Relaxed structures: amorphous SiO2/HfO2 with an oxide layer of 75% Cs and 25% La

Each slab has the added oxide between SiO2 below and HfO2 above. Learned potentials melted, quenched and relaxed it. DFT then relaxed only its middle, for up to 12 steps.

A slab (Cs6Hf24La2O102Si24), relaxed in r2SCAN:
158
Lattice="10.5 0 0 0 10.5 0 0 0 30" pbc="T T F"
O 3.676 7.601 5.131
O 5.307 5.463 5.346
O 3.082 10.198 5.264
O 2.122 2.226 5.427
O 2.661 4.949 5.421
O 0.123 4.007 5.622
O 5.762 9.239 5.638
Si 3.829 6.07 5.728
Si 4.127 9.036 5.81
O 0.396 0.261 5.855
O 7.866 4.524 5.88
O 7.292 7.121 5.871
O 8.358 9.813 5.934
Si 1.979 0.696 6.003
O 8.884 2.026 5.981
Si 1.704 3.715 5.984
Si 6.698 5.622 6.227
Si 9.169 3.607 6.305
Si 7.172 8.71 6.303
Si 9.377 0.523 6.433
O 3.804 6.419 7.311
O 4.008 9.13 7.426
O 2.336 0.606 7.598
O 1.901 3.538 7.587
O 6.119 5.39 7.779
O 9.402 3.874 7.89
O 7.287 8.563 7.937
O 9.405 0.626 8.06
O 8.967 6.445 8.174
Si 3.455 10.267 8.422
Si 4.685 5.792 8.502
Si 9.754 5.168 8.795
O 0.86 5.498 8.847
Si 8.414 7.812 8.848
O 4.608 0.813 8.945
Si 2.026 4.346 8.971
O 3.605 4.744 9.156
O 9.582 8.851 9.186
Si 9.501 10.436 9.507
O 2.863 9.389 9.648
O 5.018 6.813 9.7
O 1.692 3.378 10.23
O 7.61 7.528 10.203
O 8.177 0.413 10.326
O 9.235 5.013 10.33
O 0.264 0.287 10.44
Si 4.771 1.319 10.467
O 5.248 2.859 10.736
O 0.98 7.74 10.914
Si 2.287 8.612 10.947
O 3.244 1.304 10.983
O 5.745 0.309 11.29
Si 4.735 6.787 11.288
Si 2.277 2.512 11.459
O 3.449 7.661 11.637
Si 7.34 0.267 11.692
O 4.78 5.282 11.822
Si 7.429 7.75 11.761
Si 0.69 0.207 12.032
Si 9.094 5.122 11.955
Si 4.771 3.706 12.067
O 2.036 9.742 12.14
O 5.901 7.488 12.163
O 1.129 1.771 12.305
O 8.011 3.984 12.336
O 7.667 9.269 12.292
O 3.213 3.395 12.446
O 8.408 6.644 12.431
O 7.567 1.416 12.794
O 10.414 5.188 12.815
O 10.188 10.143 13.103
La 0.222 7.648 13.166
O 5.701 3.258 13.297
Si 7.329 2.954 13.412
Cs 4.87 9.489 14.26
Cs 0.131 2.784 14.73
O 7.831 3.089 14.882
O 0.946 7.293 15.118
Cs 3.203 5.672 15.986
Cs 6.638 5.88 15.999
Cs 8.084 0.339 16.236
Cs 1.829 10.1 16.184
La 10.11 6.039 16.647
O 4.582 8.326 16.652
O 8.534 7.804 16.765
O 1.037 4.088 16.959
O 3.114 1.91 18.418
O 9.341 4.725 18.446
O 6.511 1.892 18.526
O 9.927 2.087 18.493
O 2.782 7.114 18.526
O 6.473 7.122 18.518
O 6.586 9.639 18.496
O 3.206 4.395 18.645
O 6.425 4.393 18.615
O 10.25 7.122 18.621
Hf 4.737 8.355 18.591
O 10.127 9.673 18.584
Hf 1.414 3.146 18.68
Hf 8.211 8.283 18.721
O 2.896 9.637 18.67
Hf 8.174 3.116 19.036
Hf 4.797 3.078 19.061
Hf 1.283 8.343 19.217
Hf 6.523 0.409 20.095
Hf 3.033 0.528 20.117
Hf 10.007 0.567 20.076
Hf 2.996 5.79 20.118
Hf 6.446 5.814 20.108
O 1.285 1.625 20.184
Hf 9.937 5.742 20.161
O 4.688 6.885 20.208
O 1.135 4.366 20.328
O 8.25 6.896 20.261
O 8.249 1.637 20.405
O 4.767 1.653 20.431
O 4.792 9.638 20.479
O 8.26 9.619 20.503
O 8.226 4.35 20.646
O 4.782 4.37 20.635
O 1.252 6.9 20.61
O 1.245 9.688 20.677
O 2.995 0.267 22.249
O 6.495 0.27 22.244
O 9.986 0.269 22.246
O 2.997 5.518 22.254
O 6.499 5.521 22.255
O 9.988 5.519 22.257
O 3 2.99 22.442
O 6.496 2.992 22.448
O 9.995 2.993 22.445
O 2.998 8.239 22.445
O 6.501 8.239 22.448
O 9.997 8.239 22.445
Hf 1.248 4.106 22.734
Hf 4.748 4.106 22.736
Hf 8.246 4.109 22.739
Hf 1.247 9.354 22.73
Hf 4.75 9.353 22.729
Hf 8.248 9.355 22.729
Hf 2.997 1.517 23.832
Hf 6.496 1.515 23.832
Hf 9.994 1.518 23.831
Hf 2.999 6.769 23.837
Hf 6.5 6.768 23.842
Hf 9.997 6.77 23.841
O 1.24 0.222 24.202
O 4.749 0.219 24.202
O 8.242 0.222 24.203
O 1.249 5.472 24.209
O 4.748 5.472 24.211
O 8.245 5.472 24.219
O 1.248 2.662 24.255
O 4.745 2.662 24.261
O 8.246 2.664 24.262
O 1.248 7.915 24.26
O 4.748 7.914 24.259
O 8.25 7.917 24.264

A slab (Cs6Hf24La2O102Si24), relaxed in r2SCAN:
158
Lattice="10.5 0 0 0 10.5 0 0 0 30" pbc="T T F"
O 2.317 4.683 5.061
O 10.159 4.002 5.224
O 4.77 3.497 5.255
O 4.715 6.122 5.332
O 7.372 3.883 5.613
Si 3.841 4.795 5.654
O 1.594 2.268 5.835
Si 1.159 3.825 5.85
O 6.919 7.622 5.865
O 6.469 1.469 6.087
Si 6.066 3.047 6.138
O 2.811 0.039 6.207
Si 8.874 3.632 6.175
O 8.157 9.908 6.208
Si 5.41 7.195 6.342
O 4.389 8.449 6.41
O 8.982 2.022 6.469
O 9.612 7.793 6.622
Si 8.081 8.376 6.749
Si 7.846 0.887 6.764
Si 2.26 1.358 6.984
Si 3.17 9.232 7.101
O 3.602 4.779 7.253
O 1.856 8.238 7.267
O 1.033 4.197 7.436
O 8.996 4.578 7.498
O 5.712 3.369 7.71
Si 0.318 7.854 7.743
O 3.384 2.216 7.796
O 5.585 6.609 7.857
O 1.217 0.791 8.086
Si 4.162 3.597 8.195
O 7.768 0.681 8.35
O 7.567 8.204 8.309
Si 10.361 4.846 8.35
O 0.245 6.421 8.516
O 3.718 9.927 8.477
O 10.392 9.069 8.719
Si 6.712 6.957 8.947
Si 0.489 10.494 9.262
O 7.496 5.608 9.387
O 3.886 4.027 9.665
Si 8.171 1.235 9.84
O 7.926 2.888 9.77
O 9.821 0.868 9.924
O 10.395 4.311 9.88
Si 3.325 10.014 10.088
O 6.049 7.536 10.294
O 1.703 10.038 10.263
Si 7.513 4.311 10.402
O 3.912 0.835 10.9
O 3.793 8.676 10.903
O 7.443 0.553 11.035
O 6.05 4.242 11.125
Si 4.459 4.47 11.078
O 4.069 6.02 11.308
Si 4.806 7.479 11.322
Si 10.163 4.755 11.479
Cs 8.744 8.516 11.53
O 8.507 4.684 11.616
O 0.197 6.144 11.966
O 1.769 1.586 12.094
Si 3.36 1.821 12.094
O 3.742 3.411 12.051
O 0.124 3.534 12.499
O 5.397 7.635 12.802
Si 0.646 2.142 13.167
Cs 7.258 2.115 13.381
O 10.088 1.086 13.636
O 3.908 1.506 13.61
Cs 1.669 9.27 13.631
O 1.633 2.552 14.477
Cs 0.957 5.534 14.659
Hf 5.038 7.461 14.742
Si 3.181 2.222 14.937
O 4.67 9.37 15.09
O 3.468 6.641 15.35
O 3.782 3.524 15.62
O 6.171 6.37 15.892
O 3.171 0.931 15.976
O 7.643 3.012 16.336
Cs 8.789 9.091 16.331
Si 4.237 10.272 16.349
O 1.032 9.307 16.489
O 5.615 0.402 16.96
Cs 0.195 1.951 17.128
La 4.181 5.32 17.175
La 7.831 5.261 17.272
O 10.054 5.854 17.361
O 3.86 9.252 17.591
Hf 6.658 2.084 17.661
O 5.16 3.235 18.129
Hf 1.649 9.06 18.229
O 7.091 8.046 18.375
O 7.397 0.424 18.689
O 6.046 5.595 18.728
O 2.215 6.999 18.704
O 1.934 0.454 18.85
Hf 5.646 9.46 18.773
O 7.652 3.427 19.049
O 10.421 8.305 19.008
Hf 0.12 6.363 19.143
O 0.238 4.088 19.697
O 8.743 5.937 19.894
O 4.91 7.811 19.922
O 4.815 0.204 19.995
Hf 5.443 3.927 20.047
O 3.732 5.136 19.994
Hf 6.963 7.096 20.114
O 3.776 2.652 20.349
Hf 2.938 0.655 20.506
Hf 3.112 7.208 20.541
Hf 7.652 0.643 20.643
O 9.224 1.821 20.648
Hf 8.908 3.739 20.565
Hf 2.16 3.866 20.636
O 2.332 9.065 20.718
O 6.981 9.142 20.888
O 6.534 2.244 21.071
O 1.467 5.839 21.069
O 1.475 2.058 21.153
O 6.451 5.384 21.154
O 2.717 0.372 22.696
O 7.969 0.365 22.704
O 2.715 3.873 22.7
O 7.966 3.871 22.703
O 2.711 7.381 22.698
O 7.963 7.37 22.702
O 0.192 0.373 22.891
O 5.443 0.371 22.896
O 0.19 3.874 22.892
O 5.443 3.872 22.897
O 0.187 7.374 22.892
O 5.438 7.372 22.894
Hf 1.308 2.123 23.181
Hf 6.558 2.121 23.189
Hf 1.304 5.625 23.182
Hf 6.555 5.624 23.188
Hf 1.307 9.123 23.18
Hf 6.556 9.122 23.187
Hf 3.971 0.37 24.281
Hf 9.226 0.369 24.283
Hf 3.971 3.871 24.284
Hf 9.223 3.871 24.285
Hf 3.968 7.373 24.282
Hf 9.221 7.372 24.284
O 2.679 2.124 24.653
O 5.119 2.121 24.71
O 7.932 2.123 24.659
O 10.372 2.12 24.704
O 2.675 5.627 24.653
O 5.116 5.622 24.71
O 7.929 5.624 24.658
O 10.369 5.622 24.707
O 2.678 9.128 24.654
O 5.119 9.12 24.709
O 7.929 9.121 24.66
O 10.371 9.122 24.707

A slab (Cs6Hf24La2O102Si24), relaxed in r2SCAN:
158
Lattice="10.5 0 0 0 10.5 0 0 0 30" pbc="T T F"
O 1.498 8.148 5.039
O 9.318 9.075 5.141
O 4.139 8.991 5.168
O 6.758 9.815 5.408
O 3.448 6.298 5.459
Si 2.994 7.885 5.642
Si 0.307 8.926 5.83
O 0.81 10.486 5.933
Si 5.265 9.789 6.095
Si 8.231 9.89 6.067
O 5.073 0.924 6.269
O 8.931 0.849 6.458
O 4.364 3.748 6.499
O 0.397 2.699 6.711
Si 3.603 5.219 6.719
Si 0.012 1.104 6.821
Si 4.455 2.186 7.106
O 2.082 4.79 7.15
O 2.825 8.132 7.249
O 10.45 8.149 7.248
O 2.952 1.601 7.304
O 5.263 8.869 7.472
O 8.076 9.159 7.5
Si 1.056 3.74 7.82
O 4.382 6.175 7.827
O 8.307 6.559 7.919
Si 4.171 7.804 8.108
Si 9.045 8.014 8.078
O 0.596 0.721 8.319
O 5.297 2.321 8.505
Si 2.056 1.378 8.637
O 6.665 4.502 8.62
O 10.365 4.466 8.626
O 1.801 2.927 9.024
Si 7.472 5.796 9.171
Si 5.667 3.568 9.511
O 4.05 8.435 9.548
O 9.479 8.128 9.643
O 2.946 0.603 9.714
Cs 8.311 0.609 10.047
O 6.29 6.628 10.005
O 4.567 4.609 10.141
Si 10.059 4.685 10.224
O 8.503 5.181 10.26
O 1.569 8.135 10.324
O 0.367 5.973 10.742
O 6.271 2.817 10.812
Si 0.091 7.604 10.812
Si 3.085 8.236 10.824
Si 5.077 5.945 10.977
O 10.35 3.34 11.066
Si 2.981 0.636 11.352
O 3.785 6.877 11.389
O 1.526 1.227 11.727
O 3.187 9.553 11.794
O 4.305 1.401 11.887
Si 5.679 2.242 12.249
O 10.153 8.07 12.231
Si 0.395 2.348 12.324
O 5.789 5.589 12.35
O 9.551 1.399 12.578
O 6.902 1.292 12.73
Cs 7.462 7.858 13.246
O 5.337 3.308 13.374
O 1.023 3.051 13.543
Si 8.29 1.389 13.67
Si 5.336 4.922 13.838
Cs 1.042 5.659 14.038
O 3.9 5.335 14.318
Cs 0.718 9.851 14.276
O 8.289 0.039 14.519
O 8.41 2.788 14.474
O 6.558 5.287 14.812
Si 8.337 2.843 16.147
O 6.88 7.781 16.22
Cs 3.826 2.637 16.265
O 7.056 1.943 16.499
O 9.754 2.142 16.634
Cs 3.604 7.154 16.573
La 7.18 10.079 16.613
O 8.474 4.373 16.724
Hf 7.046 5.872 16.762
O 1.313 0.405 16.893
Si 10.365 0.862 17.388
O 5.423 5.094 17.428
O 9.246 10.149 17.369
O 7.622 6.168 18.837
O 10.444 0.969 19.041
O 4.125 8.647 19.037
O 4.104 0.808 19.14
O 3.591 3.478 19.129
O 7.216 8.798 19.102
La 2.116 9.949 19.056
O 7.206 0.751 19.245
O 0.298 3.529 19.178
O 0.309 6.005 19.217
O 3.576 5.978 19.248
O 0.09 8.763 19.217
O 7.213 3.659 19.273
Hf 5.318 4.614 19.414
Hf 9.046 4.672 19.481
Hf 8.951 9.886 19.607
Hf 1.941 4.701 19.698
Hf 5.565 9.936 19.754
Hf 7.289 7.283 20.636
Hf 3.713 2.062 20.713
Hf 7.225 2.171 20.716
Hf 0.277 7.389 20.704
Hf 3.8 7.366 20.704
Hf 0.255 2.13 20.756
O 2.084 8.383 20.817
O 5.414 3.185 20.919
O 9.013 3.226 20.951
O 5.596 5.925 20.982
O 8.924 8.434 21.039
O 1.965 0.757 21.053
O 1.983 3.258 21.095
O 8.94 5.893 21.118
O 5.58 8.455 21.12
O 9.052 0.691 21.185
O 5.505 0.72 21.276
O 1.964 5.941 21.254
O 3.741 1.832 22.845
O 0.258 7.089 22.846
O 3.758 7.085 22.849
O 0.256 1.84 22.851
O 7.261 1.834 22.85
O 7.239 7.088 22.85
O 0.252 4.566 23.048
O 3.75 4.556 23.032
O 7.246 4.562 23.038
O 0.256 9.812 23.038
O 3.754 9.808 23.04
O 7.258 9.812 23.048
Hf 2.005 0.43 23.331
Hf 5.504 0.423 23.329
Hf 9.008 0.431 23.337
Hf 2.004 5.679 23.329
Hf 5.496 5.681 23.333
Hf 8.999 5.677 23.331
Hf 0.253 3.093 24.434
Hf 3.748 3.092 24.426
Hf 7.249 3.095 24.429
Hf 0.256 8.345 24.428
Hf 3.753 8.341 24.433
Hf 7.253 8.341 24.434
O 2 1.801 24.806
O 5.499 1.801 24.793
O 9.006 1.803 24.808
O 5.499 7.049 24.811
O 2.006 7.052 24.8
O 9.001 7.052 24.797
O 2.006 4.244 24.857
O 5.496 4.242 24.857
O 8.995 4.242 24.856
O 2.003 9.494 24.858
O 5.503 9.491 24.86
O 9.008 9.492 24.86

A slab (Cs6Hf24La2O102Si24), relaxed in r2SCAN:
158
Lattice="10.5 0 0 0 10.5 0 0 0 30" pbc="T T F"
O 9.98 6.447 5.014
O 8.835 9.25 5.035
O 8.344 1.584 5.441
O 1.002 4.284 5.36
Si 9.176 7.733 5.653
O 4.013 0.08 5.816
O 3.7 4.014 5.778
O 8.813 4.104 5.756
O 7.734 7.048 5.845
O 5.351 8.254 5.809
O 2.123 1.965 5.881
Si 10.143 5.045 5.855
Si 8.335 0.041 5.964
O 6.27 3.27 6.026
Si 2.203 3.553 6.186
O 1.362 9.98 6.24
Si 7.845 2.907 6.277
O 6.756 10.362 6.303
O 5.545 5.747 6.396
Si 5.262 9.753 6.432
Si 2.582 0.539 6.468
Si 6.294 7.138 6.526
Si 5.084 4.227 6.594
O 10.095 8.07 6.949
O 9.394 0.018 7.219
Si 0.196 9.522 7.305
O 10.331 5.324 7.457
O 1.98 3.914 7.774
O 7.871 2.614 7.892
O 4.989 9.603 8.019
O 2.798 0.661 8.068
O 6.611 7.559 8.073
O 4.756 4.007 8.164
Si 0.583 4.335 8.504
O 10.26 2.956 8.676
O 0.914 9.46 8.754
Si 5.851 8.643 8.994
Si 8.767 2.641 9.248
Si 2.112 10.419 9.332
Si 4.21 4.036 9.686
O 0.694 5.097 9.924
O 4.875 7.74 9.904
O 6.667 9.653 9.947
O 3.186 2.854 10.062
O 8.737 1.327 10.174
O 8.335 3.906 10.189
O 3.445 5.416 10.158
O 1.483 0.972 10.334
O 3.147 9.605 10.252
O 5.497 3.952 10.656
Si 4.077 8.563 11.043
Si 2.23 2.124 11.173
Si 6.287 10.279 11.428
O 5.464 1.157 11.5
Si 0.675 4.64 11.491
O 1.014 3.093 11.613
Si 3.246 5.95 11.681
Si 8.875 1.076 11.838
Si 8.39 4.027 11.817
O 3.094 7.554 11.807
Cs 0.093 8.477 11.865
O 5.21 9.171 12.01
Si 5.601 4.33 12.229
O 9.725 4.921 12.153
O 7.693 10.446 12.181
O 1.817 5.476 12.281
O 10.216 0.55 12.397
O 3.104 1.706 12.439
O 8.402 2.549 12.449
O 7.128 4.851 12.433
O 4.53 5.523 12.563
Si 4.682 1.58 12.943
O 5.223 3.124 13.185
O 4.907 0.68 14.177
Cs 5.893 8.389 15.082
Cs 9.997 7.714 15.615
Cs 10.12 1.312 15.735
Cs 7.05 4.957 15.982
Cs 2.98 5.723 16.002
O 1.603 3.165 16.692
O 1.444 9.359 16.682
O 8.037 9.372 16.651
La 3.01 1.025 16.769
La 6.634 1.017 16.815
O 4.791 9.951 16.902
O 4.724 2.612 17.038
O 8.29 2.84 17.003
O 10.059 7.6 18.318
O 3.115 7.602 18.391
O 6.445 7.595 18.354
O 10.014 4.883 18.482
Hf 1.298 3.716 18.569
O 6.501 4.772 18.631
O 3.159 4.855 18.556
Hf 8.261 8.821 18.638
Hf 1.274 8.863 18.605
O 9.986 10.116 18.617
O 3.023 10.143 18.726
O 6.583 2.3 18.8
Hf 4.791 8.826 18.791
O 6.6 10.162 18.756
O 2.728 2.303 19.044
Hf 8.42 3.426 18.957
Hf 4.803 3.46 18.97
O 10.383 2.376 19.117
Hf 10.052 6.228 20.034
Hf 3.053 6.233 20.086
Hf 6.532 6.204 20.07
O 8.282 7.31 20.128
Hf 9.933 0.765 20.23
O 1.295 7.379 20.189
Hf 3.175 0.826 20.308
Hf 6.587 0.945 20.293
O 4.802 7.343 20.302
O 8.323 2.037 20.471
O 4.814 2.059 20.463
O 1.316 4.805 20.516
O 4.781 4.81 20.616
O 8.326 4.817 20.576
O 4.8 10.018 20.6
O 8.297 10 20.615
O 1.291 10.335 20.596
O 3.06 0.722 22.302
O 6.555 0.724 22.307
O 10.051 0.719 22.304
O 3.044 5.968 22.295
O 6.549 5.973 22.297
O 10.046 5.97 22.291
O 3.051 3.446 22.492
O 6.551 3.449 22.498
O 10.051 3.445 22.486
O 3.051 8.699 22.489
O 6.55 8.7 22.497
O 10.051 8.698 22.49
Hf 1.3 4.564 22.776
Hf 4.8 4.564 22.783
Hf 8.302 4.565 22.779
Hf 1.301 9.815 22.785
Hf 4.802 9.816 22.789
Hf 8.302 9.818 22.79
Hf 3.052 1.98 23.884
Hf 6.552 1.982 23.888
Hf 10.053 1.982 23.882
Hf 3.047 7.229 23.876
Hf 6.549 7.229 23.881
Hf 10.048 7.228 23.874
O 1.297 5.939 24.245
O 8.3 5.94 24.248
O 1.304 0.69 24.253
O 4.803 0.692 24.258
O 8.303 0.691 24.262
O 1.299 3.132 24.307
O 4.799 3.132 24.312
O 8.306 3.133 24.309
O 4.798 5.939 24.25
O 1.3 8.378 24.305
O 4.796 8.378 24.312
O 8.302 8.379 24.309

A slab (Cs6Hf24La2O102Si24), relaxed in r2SCAN:
158
Lattice="10.5 0 0 0 10.5 0 0 0 30" pbc="T T F"
O 6.786 10.088 5.138
O 9.535 0.22 5.343
O 4.285 0.281 5.331
O 1.712 0.873 5.266
O 4.627 8.132 5.397
O 4.343 5.45 5.644
O 7.779 2.079 5.697
O 3.583 2.873 5.69
O 2.183 6.984 5.712
Si 5.308 9.598 5.748
Si 8.001 0.454 5.876
Si 3.167 1.306 5.899
O 9.868 6.897 6.022
Si 0.483 0.132 6.078
Si 3.774 6.914 6.109
O 8.024 4.979 6.289
O 0.832 9.074 6.351
Si 4.42 4.039 6.472
Si 0.841 7.464 6.5
Si 7.532 3.424 6.621
O 5.934 3.531 6.679
Si 8.569 6.41 6.911
O 7.524 7.674 7.153
O 5.565 9.463 7.345
O 7.997 10.326 7.405
O 0.487 0.898 7.524
O 3.092 1.121 7.504
O 3.866 6.94 7.753
Si 7.041 9.083 7.907
O 8.294 2.97 7.972
O 3.903 4.361 7.987
O 1.005 6.893 8.024
O 9.058 6.115 8.422
Si 1.804 0.98 8.469
Si 3.947 5.738 8.86
O 1.782 2.543 8.979
Si 10.288 6.978 9.14
O 10.134 8.652 9.326
O 1.931 10.081 9.291
Si 7.842 3.316 9.54
O 7.138 8.887 9.5
O 5.175 6.042 9.808
O 6.528 2.362 9.881
O 2.756 5.067 9.922
O 7.348 4.798 10.006
Si 0.507 9.811 10.107
O 0.13 0.901 10.214
Si 2.43 3.445 10.153
O 9.175 3.024 10.384
O 3.801 2.608 10.518
O 0.055 6.336 10.587
Si 5.348 2.565 11.002
Si 6.169 5.407 11.007
Si 7.724 8.918 11.016
Si 10.387 2.269 11.098
Cs 3.839 8.524 11.059
O 1.236 3.186 11.289
O 8.711 10.197 11.308
O 8.546 7.64 11.483
O 0.951 9.265 11.53
O 5.572 4.008 11.697
O 6.443 9.338 11.92
Si 9.679 6.519 12.004
O 5.523 1.371 12.08
O 6.199 6.452 12.16
O 9.83 1.738 12.551
O 9.086 5.292 12.749
Si 9.043 0.339 12.78
Si 6.116 0.1 12.903
O 0.174 7.349 13.059
Si 0.727 8.876 13.107
O 7.593 0.558 13.52
O 9.966 9.823 13.633
O 2.127 9.091 13.793
O 5.035 10.047 13.902
Cs 3.842 6.136 14.168
Cs 7.166 3.726 14.345
Cs 7.881 7.519 14.828
Hf 3.471 9.957 15.234
O 2.552 1.089 15.664
O 3.113 8.246 16.231
Cs 1.097 4.553 16.384
O 5.379 6.156 16.547
O 4.356 3.248 16.671
O 4.753 10.465 16.704
O 10.369 8.384 16.77
Hf 3.527 1.548 17.416
Cs 10.037 1.014 17.496
Hf 1.75 8.337 17.749
Hf 4.969 4.737 17.827
La 5.379 8.28 17.879
O 1.923 2.578 18.102
O 2.369 10.251 18.141
O 7.696 6.703 18.276
O 0.874 6.473 18.407
Hf 9.284 7.973 18.378
O 7.938 9.425 18.541
O 6.305 3.627 18.785
O 3.217 4.923 18.824
O 3.304 7.777 19.033
O 0.403 8.704 19.437
O 4.013 1.995 19.575
O 5.422 6.365 19.575
O 5.428 9.778 19.686
Hf 2.309 3.265 19.895
O 0.134 3.393 19.901
O 9.014 0.817 20.248
O 9.293 6.766 20.221
Hf 7.345 6.303 20.283
Hf 0.703 6.765 20.34
La 3.142 10.01 20.341
Hf 7.308 10.039 20.372
Hf 5.73 3.013 20.56
Hf 3.656 6.156 20.559
O 4.321 4.328 21.016
O 1.814 5.075 21.017
O 1.526 1.434 21.1
O 7.134 8.141 21.131
O 6.623 1.287 21.184
Hf 10.053 2.133 21.151
O 7.104 4.519 21.174
O 2.159 7.881 21.24
O 3.246 2.904 22.805
O 8.497 2.9 22.801
O 3.247 6.402 22.804
O 8.496 6.399 22.802
O 3.246 9.901 22.804
O 8.496 9.898 22.802
O 0.718 2.9 23
O 5.969 2.899 22.999
O 0.719 6.402 22.999
O 5.967 6.399 22.997
O 0.718 9.902 23
O 5.967 9.9 22.997
Hf 7.081 1.149 23.284
Hf 1.831 1.151 23.288
Hf 7.082 4.649 23.284
Hf 1.831 4.653 23.288
Hf 1.832 8.152 23.287
Hf 7.081 8.15 23.285
Hf 4.496 2.9 24.389
Hf 9.744 2.899 24.388
Hf 4.495 6.399 24.388
Hf 9.743 6.399 24.387
Hf 4.495 9.899 24.389
Hf 9.745 9.899 24.389
O 0.389 1.149 24.812
O 5.639 1.149 24.811
O 3.197 1.153 24.762
O 8.447 1.152 24.759
O 0.388 4.65 24.81
O 5.639 4.649 24.81
O 3.197 4.656 24.764
O 8.447 4.651 24.761
O 0.389 8.15 24.812
O 5.64 8.149 24.808
O 3.198 8.152 24.763
O 8.447 8.15 24.76

A slab (Cs6Hf24La2O102Si24), relaxed in r2SCAN:
158
Lattice="10.5 0 0 0 10.5 0 0 0 30" pbc="T T F"
O 10.209 9.089 5.198
O 7.659 10.104 5.189
O 9.969 1.146 5.286
O 5.818 1.536 5.303
O 5.078 9.391 5.263
O 4.571 6.675 5.379
O 2.568 8.235 5.399
O 1.618 2.688 5.549
Si 9.177 10.267 5.719
Si 6.171 0 5.764
O 4.926 4.071 5.75
O 2.42 5.132 5.79
O 7.561 3.459 5.938
Si 4.148 8.184 5.853
Si 1.2 8.951 5.912
O 1.77 10.483 5.924
Si 0.911 1.338 6.055
Si 6.017 2.934 6.142
Si 4.015 5.354 6.168
Si 1.333 4.062 6.383
O 10.188 4.301 6.39
Si 8.727 3.839 7.027
O 0.701 8.116 7.217
O 6.209 0.022 7.394
O 9.097 10.41 7.359
O 4.386 8.223 7.475
O 0.667 1.459 7.654
O 5.759 2.565 7.713
O 4.184 5.686 7.776
O 1.819 3.884 7.905
O 8.077 5.046 7.888
O 8.884 2.545 8
Si 9.695 1.157 8.245
Si 5.887 1.155 8.504
Si 4.749 7.035 8.536
O 6.361 6.863 8.746
Si 0.97 7.788 8.751
O 1.387 6.236 9.002
O 2.171 8.81 9.157
O 4.52 0.772 9.291
Si 1.667 4.664 9.277
Si 7.365 5.638 9.283
O 7.042 1.237 9.638
O 9.85 0.745 9.774
O 10.279 8.161 9.776
O 6.274 4.569 9.948
O 4.101 7.381 10.023
O 0.486 3.951 10.142
O 3.034 4.386 10.104
O 8.392 5.973 10.489
Si 2.934 8.41 10.516
Si 4.225 0.642 10.868
O 3.503 9.746 11.235
Si 6.989 1.351 11.252
O 3.326 1.912 11.32
Si 9.834 0.674 11.366
Si 0.132 8.22 11.369
Si 3.247 3.539 11.454
Si 6.214 4.268 11.54
O 1.763 7.828 11.529
O 5.615 0.611 11.714
Si 0.346 3.607 11.724
O 6.965 2.847 11.799
O 8.286 0.613 11.864
O 0.043 9.802 11.87
O 0.035 2.008 11.972
O 4.65 4.078 12.068
O 9.666 7.282 12.208
O 9.712 4.534 12.336
Si 8.664 5.863 12.336
O 1.889 3.8 12.357
O 6.972 5.366 12.423
O 8.58 6.079 14.01
Cs 7.194 9.196 13.992
Cs 2.521 0.567 14.232
Cs 3.502 5.798 14.42
O 5.941 7.208 15.287
Hf 7.219 5.817 15.475
O 5.007 0.191 15.578
O 5.928 4.384 15.832
Cs 0.032 7.911 16.35
Cs 7.733 2.019 16.514
O 3.468 2.747 16.484
O 8.33 9.582 16.799
Cs 0.714 3.109 17.035
La 4.846 8.355 17.029
O 8.257 6.012 17.116
O 2.924 9.933 17.15
Hf 4.293 1.001 17.199
O 3.669 6.097 17.343
Hf 4.618 4.127 17.467
O 5.475 2.378 18.187
O 5.751 10.254 18.15
O 0.826 0.708 18.594
Hf 7.671 9.579 18.573
O 6.092 4.872 18.75
O 1.086 5.159 18.735
O 6.665 7.749 18.825
O 1.349 8.008 18.907
Hf 7.864 5.753 19.094
Hf 2.263 9.986 19.121
Hf 2.669 6.321 19.187
O 3.875 8.332 19.246
O 7.715 0.996 19.315
O 3.612 4.271 19.28
O 8.948 4.059 19.421
O 3.775 0.771 19.457
O 9.245 9.285 19.79
Hf 5.75 1.121 19.988
La 9.915 1.177 20.304
O 9.311 6.505 20.257
Hf 0.096 4.697 20.399
Hf 5.131 4.609 20.538
Hf 5.392 7.911 20.492
Hf 0.095 8.048 20.513
O 4.038 6.337 20.721
O 0.886 2.944 20.933
O 6.578 6.188 20.931
O 6.234 9.764 20.878
O 6.147 2.858 20.954
O 1.329 6.341 21.002
O 1.242 9.773 20.96
O 5.213 1.076 22.621
O 10.463 1.073 22.617
O 5.216 4.574 22.62
O 10.468 4.576 22.62
O 5.216 8.077 22.622
O 10.466 8.078 22.62
O 2.491 1.075 22.819
O 7.742 1.074 22.817
O 2.495 4.574 22.818
O 7.744 4.575 22.815
O 2.494 8.075 22.818
O 7.743 8.075 22.824
Hf 1.381 2.825 23.104
Hf 6.63 2.824 23.104
Hf 1.382 6.324 23.104
Hf 6.632 6.324 23.105
Hf 1.38 9.824 23.103
Hf 6.631 9.825 23.106
Hf 3.966 1.074 24.208
Hf 9.217 1.073 24.204
Hf 3.968 4.573 24.207
Hf 9.217 4.573 24.205
Hf 3.968 8.075 24.206
Hf 9.22 8.073 24.208
O 0.013 2.824 24.575
O 2.821 2.825 24.632
O 5.263 2.823 24.577
O 8.072 2.825 24.628
O 0.015 6.326 24.576
O 2.824 6.325 24.629
O 5.265 6.323 24.578
O 8.074 6.322 24.631
O 0.016 9.825 24.577
O 2.823 9.825 24.63
O 5.264 9.826 24.579
O 8.074 9.826 24.632
